Relaxed surfaces of O5Ba3Si (I4/mcm)

Miller indices refer to the conventional cell with roughly a = 7.3 Å, c = 11.2 Å. A slab's termination, or an adsorbate's site, needn't be the most stable one. Unless it was free, the lattice is the bulk crystal's, which may come from another functional.

A (001) slab (12 Ba, 20 O and 4 Si atoms), relaxed in r2SCAN+rVV10 with the first 14 atoms held:
36
Lattice="7.2517 0 0 0 7.2517 0 0 0 27.0444" pbc="T T F"
O 4.554 0.928 11.694
O 0.928 2.698 11.694
O 6.324 4.554 11.694
O 2.698 6.324 11.694
O 0 0 13.522
Ba 2.31 1.316 13.522
Ba 5.935 2.31 13.522
O 3.626 3.626 13.522
Ba 1.316 4.942 13.522
Ba 4.942 5.935 13.522
O 4.554 0.928 15.351
O 0.928 2.698 15.351
O 6.324 4.554 15.351
O 2.698 6.324 15.351
O 3.626 3.626 7.947
Ba 1.677 2.465 8.117
Ba 5.575 4.787 8.117
O 6.352 2.693 9.697
O 0.9 4.559 9.697
O 2.606 0.938 9.804
O 4.646 6.314 9.804
Si 3.626 0 10.677
Si 0 3.626 10.695
Ba 0 0 10.81
Ba 3.626 3.626 10.793
Ba 3.626 3.626 16.234
Ba 0 0 16.251
Si 3.626 0 16.349
Si 0 3.626 16.368
O 6.232 2.688 17.241
O 1.02 4.564 17.241
O 2.726 0.933 17.347
O 4.526 6.319 17.347
Ba 5.303 1.161 18.928
Ba 1.949 6.091 18.928
O 0 0 19.098

A (112) slab (18 Ba, 30 O and 6 Si atoms), relaxed in r2SCAN+rVV10:
54
Lattice="7.6094 0 0 0 10.2555 0 0 0 27.1659" pbc="T T F"
Ba 5.553 9.555 8.168
Ba 0.833 5.16 8.308
O 7.58 7.654 8.344
O 6.386 1.307 9.195
Ba 3.915 2.692 9.301
O 1.169 2.695 9.38
O 6.385 3.923 9.369
O 3.004 5.193 9.553
O 3.705 10.193 9.644
Si 7.2 2.571 9.81
Si 7.231 7.675 9.932
O 5.606 7.769 10.137
Ba 2.97 7.705 10.242
O 0.24 6.332 10.641
O 0.306 8.946 10.691
O 7.216 2.46 11.449
Ba 1.717 0.663 11.502
Ba 5.561 5.202 11.635
Ba 1.721 4.412 11.769
Ba 5.554 10.243 11.812
O 4.02 2.626 11.964
O 3.172 6.399 12.811
O 3.093 9.01 12.898
Ba 0.513 7.721 13.131
O 5.444 7.751 13.345
O 0 0 13.583
Si 3.784 2.553 13.6
O 0 5.128 13.583
Si 3.826 7.702 13.566
O 2.166 2.505 13.821
Ba 7.096 2.535 14.035
O 4.516 1.245 14.268
O 4.437 3.857 14.355
O 3.59 7.63 15.201
Ba 2.056 0.012 15.354
Ba 5.888 5.843 15.397
Ba 2.049 5.054 15.531
O 0.393 7.795 15.717
Ba 5.892 9.592 15.664
O 7.304 1.309 16.475
O 7.369 3.923 16.525
Ba 4.639 2.551 16.924
O 2.003 2.486 17.029
Si 0.379 2.58 17.234
Si 0.409 7.685 17.356
O 3.904 0.063 17.522
O 4.605 5.063 17.613
O 1.225 6.333 17.797
O 6.44 7.56 17.786
Ba 3.694 7.564 17.865
O 1.224 8.949 17.971
O 0.03 2.602 18.821
Ba 6.777 5.095 18.858
Ba 2.057 0.701 18.998

A (100) slab (18 Ba, 30 O and 6 Si atoms), relaxed in r2SCAN+rVV10:
54
Lattice="7.2517 0 0 0 11.2444 0 0 0 25.6843" pbc="T T F"
Ba 6.138 0 8.036
Ba 1.113 5.622 8.036
O 1.147 2.045 8.412
O 6.105 3.577 8.412
O 6.105 7.667 8.412
O 1.147 9.199 8.412
O 4.039 0 9.138
O 3.213 5.622 9.138
Si 0 2.811 9.279
Ba 3.626 2.811 9.322
Si 0 8.433 9.279
Ba 3.626 8.433 9.322
O 6.53 1.659 10.207
O 0.722 3.963 10.207
O 0.722 7.281 10.207
O 6.53 9.585 10.207
Ba 1.497 0 10.379
Ba 5.755 5.622 10.379
Ba 5.056 0 11.611
Ba 2.195 5.622 11.611
O 2.704 1.853 11.886
O 4.548 3.769 11.886
O 4.548 7.475 11.886
O 2.704 9.391 11.886
O 0 0 12.842
Ba 0 2.811 12.842
Si 3.626 2.811 12.842
O 0 5.622 12.842
Ba 0 8.433 12.842
Si 3.626 8.433 12.842
O 4.548 1.853 13.798
O 2.704 3.769 13.798
O 2.704 7.475 13.798
O 4.548 9.391 13.798
Ba 2.195 0 14.073
Ba 5.056 5.622 14.073
Ba 5.755 0 15.305
Ba 1.497 5.622 15.305
O 0.722 1.659 15.477
O 6.53 3.963 15.477
O 6.53 7.281 15.477
O 0.722 9.585 15.477
Si 0 2.811 16.405
Ba 3.626 2.811 16.363
Si 0 8.433 16.405
Ba 3.626 8.433 16.363
O 3.213 0 16.546
O 4.039 5.622 16.546
O 6.105 2.045 17.272
O 1.147 3.577 17.272
O 1.147 7.667 17.272
O 6.105 9.199 17.272
Ba 1.113 0 17.648
Ba 6.138 5.622 17.648

A (101) slab (24 Ba, 40 O and 8 Si atoms), relaxed in r2SCAN+rVV10 with the first 30 atoms held:
72
Lattice="7.6094 0 0 -0.6985 12.7511 0 0 0 27.9886" pbc="T T F"
Ba 4.627 0.119 12.053
Ba 0.473 6.495 12.053
O 5.415 6.369 12.223
O 1.261 12.745 12.223
Ba 2.077 2.998 12.471
Si 3.805 6.186 12.471
Ba 5.532 9.374 12.471
Si -0.349 12.562 12.471
O 7.233 1.26 12.718
O 3.079 7.635 12.718
Ba 5.882 3.563 12.888
Ba 1.728 9.939 12.888
O 3.646 5.216 13.783
O -0.508 11.592 13.783
O 4.154 1.873 13.994
O 0 8.248 13.994
O 0.508 4.905 14.205
O 3.963 11.28 14.205
Ba 2.426 0.182 15.1
Ba 5.882 6.558 15.1
O 1.075 2.486 15.27
O 4.531 8.861 15.27
Ba 6.231 0.747 15.518
Si 0.349 3.935 15.518
Ba 2.077 7.123 15.518
Si 3.805 10.31 15.518
O 6.348 3.752 15.765
O 2.194 10.128 15.765
Ba 3.681 3.626 15.935
Ba -0.473 10.002 15.935
O 0.074 0.033 8.257
O 0.254 9.639 8.538
O 4.151 3.513 8.578
Ba 5.455 11.116 8.696
Ba 1.751 4.686 8.996
O 4.382 0.777 9.226
O 0.372 6.968 9.212
Ba 1.36 11.994 9.398
O 5.658 8.324 9.511
Si -0.297 8.46 9.492
Si 3.787 2.265 9.569
Ba 5.568 5.452 9.638
Ba 7.01 1.75 9.758
O 2.153 2.222 9.8
Ba 2.947 8.36 9.804
O -0.098 4.225 10.668
O 3.393 10.413 10.814
O 4.473 2.648 11.028
O 0.231 8.842 11.018
O 3.104 5.583 11.098
O 6.508 11.894 11.172
O 4.557 10.978 16.816
O 1.05 4.538 16.89
O 3.923 1.279 16.97
O -0.319 7.473 16.96
O 0.062 12.459 17.174
O 4.252 5.896 17.321
Ba 1.207 1.761 18.185
O 2.001 7.899 18.189
Ba 4.753 8.371 18.231
Ba 6.195 4.669 18.35
Si 0.367 7.857 18.42
Si 4.451 1.661 18.497
O 6.106 1.797 18.477
Ba 2.095 10.878 18.59
O 3.782 3.153 18.776
O -0.228 9.344 18.762
Ba 2.403 5.435 18.993
Ba 5.61 11.756 19.292
O 0.003 6.609 19.41
O 3.9 0.482 19.451
O 4.08 10.088 19.732

A (211) slab (24 Ba, 40 O and 8 Si atoms), relaxed in r2SCAN+rVV10 with the first 27 atoms held:
72
Lattice="7.6094 0 0 -2.7569 12.4691 0 0 0 28.5545" pbc="T T F"
O 3.777 5.789 12.029
O 6.348 2.68 12.067
Ba 3.681 2.872 12.154
Ba -1.029 8.345 12.58
O 4.853 10.36 12.719
Ba 3.125 12.376 12.858
Ba 1.172 5.38 13.285
O 1.075 2.463 13.409
O 6.114 5.572 13.372
Si 4.503 5.853 13.498
Ba -0.68 12.087 13.498
O 1.774 10.449 14.132
O 4.345 7.34 14.169
O 4.154 1.345 14.277
O 3.777 4.709 14.422
O 1.206 7.818 14.385
O 7.233 0.227 15.146
Ba 6.231 3.071 15.056
Si 1.048 9.306 15.056
O -0.563 9.586 15.183
Ba 4.379 9.779 15.27
Ba 2.426 2.783 15.697
O 0.699 4.798 15.835
Ba -1.029 6.814 15.974
Ba 1.87 12.286 16.401
O 1.96 0.01 16.488
O 1.774 9.37 16.525
O 5.539 8.898 8.138
O -0.121 0.656 8.423
O 4.973 6.259 8.664
Ba 5.313 1.14 8.812
Si 4.681 7.826 8.99
Ba 0.372 8.616 8.977
O 3.039 8.03 9.086
O 0.341 11.597 9.054
Ba 1.909 1.526 9.189
Ba 2.65 5.395 9.541
O 4.111 3.284 9.685
Ba 5.154 10.92 9.848
Ba 6.206 5.102 10.522
O 2.609 11.143 10.458
Si 1.001 11.415 10.529
O 5.217 8.093 10.551
O 1.047 3.457 10.965
O 0.691 6.812 11.006
O 0.265 10.157 11.268
O 3.579 0.346 11.367
O 0.557 0.812 11.451
Ba 2.855 8.614 11.768
Si 0.325 2.343 11.938
Ba 2.741 6.573 16.49
Si 0.354 0.302 16.61
O 0.233 1.774 17.37
O 4.666 2.223 17.446
O 5.151 4.931 17.416
O 4.521 11.689 17.665
O 4.892 8.3 17.76
Ba -0.713 9.859 17.92
O 0.432 7.028 17.987
Si 4.502 3.672 18.225
O 2.88 3.812 18.405
Ba 0.306 4.422 18.417
Ba 2.888 9.669 18.899
Ba 2.505 1.246 18.994
O 1.518 12.144 19.066
Ba 6.184 1.115 19.393
O 5.326 3.517 19.624
O 2.53 7.146 19.572
Si 0.887 7.306 19.575
Ba 5.076 6.528 19.67
O 0.539 8.874 19.865
O 0.018 6.202 20.377

A (110) slab (12 Ba, 20 O and 4 Si atoms), relaxed in r2SCAN+rVV10 with the first 10 atoms held:
36
Lattice="7.6094 0 0 -0.6985 7.5773 0 0 0 26.0555" pbc="T T F"
O 6.534 4.451 11.776
O 3.832 6.915 11.776
Ba 1.728 1.894 12.325
O 0 0 13.028
Ba 5.532 1.894 13.028
O 3.455 3.789 13.028
Ba 1.378 5.683 13.028
Ba 5.183 5.683 13.73
O 3.079 0.662 14.279
O 0.377 3.126 14.279
O 3.452 3.106 7.988
Ba 5.467 2.011 8.207
Ba 1.704 1.895 8.673
O 6.454 4.223 9.165
O 4.045 7.254 9.191
Ba 3.786 4.49 10.257
O 1.552 7.374 10.407
Si 3.865 0.124 10.491
O 7.077 2.039 10.538
Si 7.223 3.692 10.492
O 1.233 3.937 10.498
Ba 6.519 6.921 10.547
O 3.941 1.761 10.623
O -0.213 5.55 15.433
Ba 3.064 3.133 15.509
O 2.923 5.828 15.517
O 5.387 0.148 15.558
O 5.706 3.585 15.649
Si -0.289 3.912 15.564
Si 3.069 7.48 15.563
Ba 0.331 0.701 15.799
O 2.999 0.434 16.891
O 0.589 3.465 16.865
Ba 5.159 5.683 17.382
Ba 1.313 5.799 17.849
O 6.908 6.895 18.067

A (321) slab (36 Ba, 60 O and 12 Si atoms), relaxed in r2SCAN+rVV10 with the first 48 atoms held:
108
Lattice="7.6094 0 0 -2.0584 19.625 0 0 0 29.268" pbc="T T F"
Ba 1.172 6.143 12.219
O 6.114 6.347 12.274
O 1.774 11.283 12.251
Si 4.503 6.644 12.355
Ba 3.474 16.457 12.355
Ba 5.882 0.672 12.667
O 1.075 3.283 12.805
O 4.345 8.219 12.781
O 5.551 18.285 12.85
O 1.206 8.726 12.918
O 4.476 13.662 12.895
Ba -0.331 16.273 13.033
Ba 2.077 0.489 13.345
Si 1.048 10.301 13.345
O 3.777 5.662 13.449
O -0.563 10.598 13.425
Ba 4.379 10.802 13.48
O 4.154 2.317 13.84
Ba 1.87 13.457 14.199
O 2.472 18.597 14.23
Ba 6.231 4.146 14.335
O -0.797 13.661 14.254
Si 5.202 13.958 14.335
Ba 6.58 7.986 14.646
O 0.699 5.974 14.829
O 1.774 10.597 14.785
O 5.043 15.533 14.761
O 7.233 1.351 14.874
O 1.905 16.04 14.898
Ba 2.426 3.962 15.013
Ba 2.776 7.803 15.324
Si 1.746 17.615 15.324
O 4.476 12.976 15.428
O 0.136 17.912 15.405
Ba 5.078 18.116 15.46
O 4.853 9.631 15.819
Ba 4.627 1.146 16.179
O 1.96 1.35 16.234
O 5.229 6.286 16.21
Si 0.349 1.647 16.314
Ba -0.68 11.46 16.314
Ba -0.331 15.3 16.626
O 0.191 3.223 16.741
O 1.397 13.288 16.809
O 2.472 17.911 16.764
O 4.662 3.729 16.878
O 0.322 8.665 16.854
Ba 3.125 11.276 16.992
O -0.215 3.235 8.082
Ba 1.94 1.992 8.65
O -1.375 16.232 8.586
Ba 2.363 5.629 8.745
Ba 5.669 1.731 8.835
O 4.012 3.666 8.891
O 0.894 19.147 8.932
Ba 6.397 5.141 9.39
Ba 1.172 16.06 9.351
O 5.725 13.677 9.52
O 3.721 15.415 9.53
Si 5.367 15.268 9.556
O 0.689 7.243 9.779
Ba -1.683 18.333 10.202
O 3.301 18.858 10.257
O 1.198 4.067 10.392
Si 1.686 19.141 10.357
Ba 3.394 12.994 10.578
O 0.506 1.46 10.84
Ba 2.752 9.074 10.752
O 4.712 10.535 10.75
O 3.814 6.455 10.852
O 3.624 1.028 11.003
Ba 6.554 8.919 11.078
O 5.8 15.805 11.078
O 0.976 18.003 11.312
Si 0.373 3.003 11.36
O 6.378 3.341 11.357
O 1.353 14.581 11.494
Ba 3.71 3.504 11.615
Ba -0.642 12.963 11.59
Si 4.522 5.324 17.318
O 2.884 5.451 17.359
Ba 3.427 15.04 17.444
O 7.23 0.773 17.489
Ba 0.294 6.133 17.593
O 2.706 8.637 17.921
O 5.546 17.182 17.935
O 5.945 13.759 18.114
Ba 0.022 18.525 18.178
Si 1.143 9.014 18.277
Ba 5.322 8.694 18.435
Ba 2.528 3.051 18.521
O 0.979 10.605 18.506
O 5.416 11.165 18.477
O 1.032 15.926 18.591
O 5.33 5.398 18.725
O 4.259 1.503 18.77
Ba 6.172 2.959 18.905
Si 5.215 12.648 19.133
O 3.62 13.001 19.098
Ba 3.646 18.516 19.122
O 0.38 7.986 19.28
Ba 0.991 12.979 19.604
O 3.241 16.179 20.03
Si 1.592 16.323 20.114
O 1.301 17.944 20.219
Ba 5.858 15.405 20.435
O 5.976 12.921 20.532
O 0.773 15.358 21.101

A (301) slab (30 Ba, 50 O and 10 Si atoms), relaxed in r2SCAN+rVV10 with the first 35 atoms held:
90
Lattice="7.2517 0 0 -3.6259 17.252 0 0 0 28.6625" pbc="T T F"
Ba 2.31 10.717 12.073
O 4.554 12.586 12.078
O 2.698 14.507 12.491
Si 0 1.986 12.559
Ba 3.626 1.986 12.559
O -0.928 6.717 12.627
O 0.928 8.639 13.04
Ba -1.316 10.508 13.044
O 3.626 4.735 13.15
O 6.324 0.831 13.26
Ba -2.31 16.213 13.255
O 0.928 2.752 13.673
Si 0 7.483 13.74
Ba 3.626 7.483 13.74
O 0.928 12.214 13.808
O -0.928 14.135 14.221
Ba 1.316 16.005 14.226
O 3.626 10.231 14.331
Ba 5.935 4.458 14.437
O 0.928 6.327 14.441
O -0.928 8.249 14.854
Si 0 12.98 14.922
Ba 3.626 12.98 14.922
O 2.698 0.459 14.99
O 4.554 2.38 15.403
Ba 2.31 4.249 15.408
O 3.626 15.728 15.513
Ba 1.316 9.955 15.618
O -0.928 11.824 15.623
O 0.928 13.745 16.036
Ba 0 1.224 16.104
Si 3.626 1.224 16.104
O 4.554 5.955 16.171
O 2.698 7.877 16.584
Ba 4.942 9.746 16.589
O 2.249 2.461 8.281
Ba 2.398 5.47 8.317
O 4.596 3.786 8.48
O 7.166 0.203 8.724
Ba -0.292 2.594 8.895
Si 3.541 2.767 9.206
O 4.957 7.986 9.308
Ba -1.512 17.032 9.398
O 0.377 5.585 9.534
Ba 4.709 11.177 9.525
O 2.638 9.366 9.689
O 4.255 1.438 9.84
Ba 0.157 8.269 10.219
Si 3.708 8.287 10.291
O 2.644 12.971 10.335
O 2.997 3.676 10.476
Ba 2.25 16.726 10.587
Ba 5.148 5.288 10.676
O 2.934 6.909 10.723
O -0.43 10.932 10.724
O -2.582 14.845 10.733
Si 3.631 13.748 11.362
O 0.962 1.202 11.501
Ba -0.008 13.665 11.498
O 4.308 9.036 11.643
Ba 1.396 4.999 11.827
O 6.314 3.152 11.901
O 0.007 16.288 12.038
Ba -1.403 15.453 16.701
O 4.53 0.11 16.89
O -0.081 4.158 17.027
Ba -0.026 6.927 17.088
O 2.73 2.05 17.247
Si 3.639 6.725 17.298
O 2.83 11.354 17.272
Ba 2.221 15.214 17.743
O 4.407 13.527 17.759
Ba 4.959 3.704 17.894
O 2.69 5.574 18.015
O 0.42 9.51 18.034
O 4.62 7.506 18.332
O -2.957 16.927 18.255
Ba -0.043 12.203 18.356
Si 3.605 12.247 18.416
O 6.45 1.844 18.951
Ba 1.343 3.446 18.954
Ba 2.58 9.28 19.101
O 4.689 11.242 19.095
O -0.459 15.076 19.205
O 2.496 12.887 19.423
Ba 3.746 0.189 19.546
Si 0.068 0.551 19.527
Ba -2.668 14.763 20.229
O 1.376 1.124 20.327
O 2.721 16.734 20.281
